Relaxed structures from a DFT study of these cases:
- an O dangling bond (backed by one Hf) with F in place of the O near the interface of amorphous HfO2 on monolayer WS2
- an O dangling bond (backed by one Hf) near the interface of amorphous HfO2 on monolayer WS2

They can include metastable forms and reference structures, such as a clean host or a free molecule. Learned potentials proposed many of the starting structures, and made any amorphous part.

A periodic cell (FH7Hf46O95S32W16), relaxed in r2SCAN+rVV10:
197
Lattice="12.6808 0 0 0 10.9819 0 0 0 19.6542" pbc="T T T"
S 1.359 1.357 1.539
S 4.508 1.361 1.545
S 7.676 1.357 1.512
S 10.874 1.362 1.537
S 6.09 4.099 1.525
S 9.286 4.087 1.519
S 12.465 4.091 1.526
S 1.366 6.843 1.524
S 7.679 6.846 1.508
S 10.872 6.833 1.492
S 2.95 9.606 1.534
S 6.096 9.602 1.548
S 9.282 9.612 1.522
S 12.472 9.6 1.497
S 2.934 4.098 1.563
S 4.5 6.861 1.558
W 10.884 8.669 3.048
W 2.932 0.444 3.114
W 6.102 0.447 3.102
W 12.454 0.43 3.091
W 9.268 0.452 3.079
W 1.352 3.18 3.119
W 4.525 3.187 3.114
W 7.687 3.19 3.075
W 10.871 3.195 3.096
W 2.936 5.932 3.115
W 6.105 5.932 3.089
W 9.274 5.932 3.061
W 12.456 5.93 3.078
W 1.36 8.675 3.08
W 4.522 8.684 3.113
W 7.686 8.673 3.078
S 10.846 1.352 4.649
S 9.272 4.114 4.641
S 7.699 6.847 4.639
S 10.852 6.845 4.612
S 9.292 9.569 4.597
S 12.454 9.568 4.625
S 1.33 1.339 4.668
S 4.522 1.356 4.679
S 7.688 1.369 4.652
S 2.945 4.103 4.687
S 6.121 4.11 4.658
S 12.446 4.12 4.662
S 4.535 6.847 4.67
S 1.347 6.851 4.66
S 2.929 9.586 4.67
S 6.121 9.593 4.671
H 9 10.116 6.699
H 11.22 7.436 7.032
O 2.467 2.02 7.233
H 8.995 3.417 7.175
O 11.881 10.659 7.29
O 12.049 2.582 7.351
O 12.109 7.513 7.4
O 9.13 10.798 7.367
Hf 10.713 1.202 7.567
O 1.584 4.767 7.625
F 6.699 6.386 7.62
O 3.642 6.638 7.627
O 5.27 3.82 7.8
O 4.293 9.782 7.839
O 8.922 2.826 7.945
O 1.891 9.769 7.988
Hf 3.086 0.514 8.336
O 5.151 1.082 8.279
Hf 3.599 4.744 8.271
Hf 1.04 2.855 8.355
O 10.999 4.98 8.368
Hf 12.639 9.286 8.434
O 7.545 8.978 8.489
Hf 0.093 5.816 8.586
Hf 6.559 2.616 8.664
Hf 3.245 8.212 8.663
Hf 5.96 10.211 8.867
O 1.288 7.502 9.084
O 7.479 0.679 9.269
O 1.016 1.114 9.318
Hf 7.202 7.062 9.339
O 9.101 6.438 9.422
O 10.678 8.851 9.436
Hf 9.073 10.066 9.417
O 10.448 0.724 9.462
O 2.962 3.204 9.586
O 7.442 4.444 9.579
Hf 9.581 4.397 9.628
O 5.286 8.071 9.606
O 0.589 4.262 9.934
O 3.688 5.568 10.159
O 3.145 0.18 10.341
O 0.43 9.694 10.386
O 5.926 2.552 10.537
O 12.162 6.548 10.46
O 11.103 3.196 10.6
O 3.044 8.286 10.801
O 5.769 10.571 10.802
O 8.388 8.517 10.852
O 8.537 2.663 11.016
Hf 10.196 7.356 10.96
Hf 1.146 0.525 11.211
O 6.493 6.243 11.153
Hf 0.868 7.922 11.203
Hf 10.289 1.573 11.34
Hf 4.595 6.955 11.344
O 8.854 10.919 11.331
Hf 7.08 1.075 11.436
Hf 2.901 4.008 11.438
O 10.227 5.343 11.397
Hf 6.82 4.171 11.575
Hf 12.173 4.681 11.655
Hf 4.015 10.183 11.878
O 1.495 5.469 11.976
O 1.767 2.313 12.105
O 12.02 0.765 12.224
O 11.616 8.265 12.15
O 4.851 4.296 12.283
O 5.229 8.606 12.509
O 2.056 10.251 12.518
Hf 8.233 9.301 12.776
O 9.259 7.401 13.004
O 4.518 0.632 13.072
O 6.835 2.45 13.053
O 8.178 4.689 13.054
O 1.489 7.898 13.066
O 3.74 6.574 13.19
O 7.12 10.889 13.201
O 9.783 1.705 13.319
O 12.289 3.59 13.386
O 9.928 9.836 13.544
O 2.763 4.042 13.689
O 12.174 6.162 13.669
Hf 1.773 6.085 14.017
Hf 11.038 7.951 14.084
Hf 11.157 0.37 14.164
Hf 1.315 2.607 14.159
O 6.006 5.973 14.224
Hf 8.518 3.032 14.303
Hf 8.042 6.297 14.413
Hf 5.026 7.778 14.366
O 7.182 8.332 14.421
Hf 1.593 9.464 14.411
Hf 5.881 0.903 14.467
Hf 4.62 4.488 14.461
O 12.233 9.596 14.579
O 1.703 0.558 14.692
O 3.548 9.114 14.866
O 4.776 2.525 15.149
Hf 11.55 4.793 15.191
O 9.982 6.185 15.153
O 0.925 4.575 15.343
O 12.428 1.775 15.369
O 1.365 7.544 15.409
O 10.171 3.284 15.482
O 7.801 4.543 15.534
O 3.413 5.818 15.512
O 7.508 1.806 15.558
O 5.702 10.305 15.684
O 10.164 0.555 15.838
O 9.903 8.727 15.905
O 2.258 2.614 16.129
O 11.972 6.574 16.422
O 5.238 7.811 16.396
O 7.843 6.943 16.499
O 5.28 4.517 16.628
Hf 7.078 8.908 16.618
Hf 1.273 0.739 16.74
O 1.632 9.688 16.673
Hf 3.888 9.526 16.876
Hf 11.209 2.109 17.061
Hf 4.227 2.485 17.117
Hf 10.154 7.125 17.131
O 11.814 4.11 17.182
O 8.066 10.544 17.195
O 3.335 0.55 17.32
Hf 1.218 4.004 17.314
Hf 0.815 7.746 17.272
O 12.058 0.141 17.433
Hf 7.19 5.086 17.352
Hf 10.245 10.197 17.383
Hf 7.736 1.576 17.526
Hf 3.796 6.004 17.475
O 3.058 7.93 17.833
O 5.791 1.588 17.941
O 1.612 5.942 17.878
O 0.537 2.234 18.035
O 11.585 8.476 17.963
O 3.239 4.016 18.08
O 9.735 1.298 18.222
O 7.817 3.456 18.173
O 5.644 9.46 18.169
O 9.16 5.674 18.257
O 8.928 8.519 18.277
O 5.667 6.11 18.544
H 5.835 10.333 18.546
H 9.536 4.884 18.663
H 5.829 6.917 19.046
H 8.809 8.35 19.216

A periodic cell (FH7Hf46O95S32W16), relaxed in HSE06+D3(BJ):
197
Lattice="12.6808 0 0 0 10.9819 0 0 0 19.6542" pbc="T T T"
S 1.28 1.362 1.541
S 4.437 1.366 1.543
S 7.609 1.364 1.529
S 6.022 4.104 1.532
S 9.212 4.098 1.536
S 12.384 4.098 1.535
S 1.286 6.85 1.525
S 10.794 6.842 1.511
S 7.609 6.854 1.523
S 2.873 9.611 1.532
S 9.202 9.618 1.545
S 12.389 9.61 1.509
S 10.796 1.37 1.554
S 2.857 4.101 1.557
S 4.431 6.865 1.554
S 6.024 9.607 1.551
W 12.382 0.438 3.088
W 2.858 0.45 3.098
W 6.027 0.452 3.093
W 9.194 0.458 3.085
W 1.277 3.187 3.105
W 4.449 3.193 3.097
W 7.613 3.196 3.076
W 10.797 3.203 3.097
W 2.861 5.937 3.094
W 6.03 5.938 3.08
W 9.199 5.94 3.067
W 12.381 5.937 3.073
W 1.284 8.682 3.068
W 4.446 8.69 3.097
W 7.608 8.679 3.078
W 10.808 8.678 3.053
S 1.265 1.35 4.645
S 4.445 1.363 4.649
S 7.608 1.373 4.638
S 10.779 1.36 4.636
S 6.037 4.115 4.636
S 9.196 4.12 4.63
S 12.378 4.127 4.642
S 1.279 6.857 4.631
S 4.452 6.853 4.639
S 7.617 6.852 4.625
S 10.782 6.853 4.604
S 2.854 9.594 4.64
S 6.037 9.599 4.647
S 9.212 9.575 4.589
S 12.384 9.576 4.608
S 2.87 4.11 4.652
H 9.032 10.132 6.689
H 11.267 7.444 6.977
O 2.477 2.026 7.231
H 9.014 3.425 7.16
O 11.89 10.67 7.282
O 12.061 2.587 7.351
O 12.136 7.528 7.376
O 9.148 10.804 7.365
Hf 10.727 1.212 7.562
O 1.603 4.78 7.633
F 6.771 6.402 7.621
O 3.652 6.644 7.657
O 5.281 3.835 7.826
O 4.303 9.801 7.843
O 8.948 2.838 7.926
O 1.902 9.786 7.975
Hf 3.092 0.529 8.333
O 5.166 1.095 8.278
Hf 1.053 2.871 8.348
Hf 3.613 4.753 8.302
O 11.003 5.018 8.355
Hf 12.65 9.299 8.421
O 7.558 9.003 8.499
Hf 0.104 5.832 8.582
Hf 6.573 2.63 8.672
Hf 3.249 8.236 8.652
Hf 5.972 10.236 8.864
O 1.29 7.529 9.078
O 7.493 0.688 9.272
O 1.049 1.134 9.318
Hf 7.226 7.096 9.344
O 9.109 6.442 9.441
O 10.695 8.854 9.429
Hf 9.095 10.075 9.413
O 10.459 0.732 9.457
O 2.954 3.227 9.601
O 7.48 4.415 9.589
Hf 9.611 4.411 9.621
O 5.305 8.084 9.598
O 0.554 4.271 9.9
O 3.728 5.548 10.196
O 3.164 0.185 10.34
O 0.442 9.717 10.372
O 5.952 2.555 10.547
O 12.199 6.559 10.467
O 11.102 3.203 10.607
O 3.062 8.293 10.776
O 5.786 10.575 10.798
O 8.419 8.522 10.854
O 8.553 2.652 11.042
Hf 10.226 7.359 10.955
O 6.499 6.237 11.132
Hf 1.174 0.536 11.207
Hf 0.884 7.956 11.195
Hf 10.305 1.576 11.341
Hf 4.616 6.983 11.325
O 8.876 10.92 11.328
Hf 7.102 1.075 11.439
O 10.263 5.355 11.387
Hf 2.967 3.993 11.476
Hf 6.855 4.166 11.584
Hf 12.204 4.682 11.649
Hf 4.04 10.204 11.881
O 1.527 5.414 11.983
O 1.809 2.306 12.118
O 11.643 8.271 12.142
O 12.045 0.777 12.215
O 4.902 4.254 12.32
O 5.224 8.611 12.512
O 2.076 10.243 12.504
Hf 8.271 9.305 12.777
O 9.289 7.41 13.004
O 1.531 7.885 13.047
O 4.557 0.647 13.065
O 6.876 2.44 13.064
O 8.204 4.692 13.065
O 3.779 6.551 13.17
O 7.142 10.881 13.192
O 9.817 1.706 13.319
O 12.325 3.596 13.383
O 9.961 9.839 13.543
O 2.804 4.033 13.705
O 12.208 6.166 13.674
Hf 1.804 6.078 14.005
Hf 11.067 7.959 14.074
Hf 11.194 0.373 14.153
Hf 1.344 2.608 14.16
O 6.043 5.974 14.23
Hf 8.557 3.035 14.306
Hf 8.077 6.303 14.423
Hf 5.045 7.763 14.357
O 7.205 8.33 14.411
Hf 1.623 9.455 14.4
Hf 5.92 0.913 14.46
Hf 4.658 4.49 14.471
O 12.269 9.601 14.55
O 1.726 0.547 14.688
O 3.576 9.108 14.859
O 4.815 2.523 15.162
Hf 11.589 4.798 15.192
O 10.024 6.201 15.155
O 0.962 4.567 15.339
O 12.462 1.771 15.362
O 1.372 7.543 15.391
O 10.211 3.292 15.472
O 7.842 4.554 15.54
O 3.452 5.838 15.501
O 7.545 1.809 15.559
O 5.731 10.315 15.678
O 10.207 0.553 15.83
O 9.982 8.723 15.901
O 2.287 2.601 16.125
O 5.261 7.824 16.387
O 12.011 6.534 16.459
O 7.872 6.963 16.506
O 5.309 4.528 16.625
Hf 7.082 8.923 16.605
Hf 1.307 0.731 16.731
O 1.668 9.679 16.66
Hf 3.909 9.516 16.868
Hf 11.248 2.099 17.051
Hf 4.257 2.466 17.12
Hf 10.205 7.13 17.138
O 11.855 4.085 17.174
O 8.102 10.534 17.188
O 3.362 0.543 17.319
Hf 1.25 3.99 17.308
Hf 0.856 7.729 17.265
O 12.093 0.141 17.429
Hf 7.224 5.092 17.354
Hf 10.288 10.196 17.369
Hf 7.769 1.571 17.526
Hf 3.823 5.991 17.472
O 3.082 7.92 17.823
O 5.825 1.579 17.942
O 1.661 5.925 17.874
O 0.577 2.222 18.027
O 11.652 8.468 17.955
O 3.272 4.002 18.068
O 9.765 1.294 18.206
O 7.837 3.453 18.161
O 5.664 9.479 18.158
O 9.192 5.674 18.251
O 9.026 8.535 18.292
O 5.687 6.097 18.547
H 5.842 10.36 18.51
H 9.561 4.885 18.654
H 5.85 6.869 19.093
H 8.934 8.418 19.238
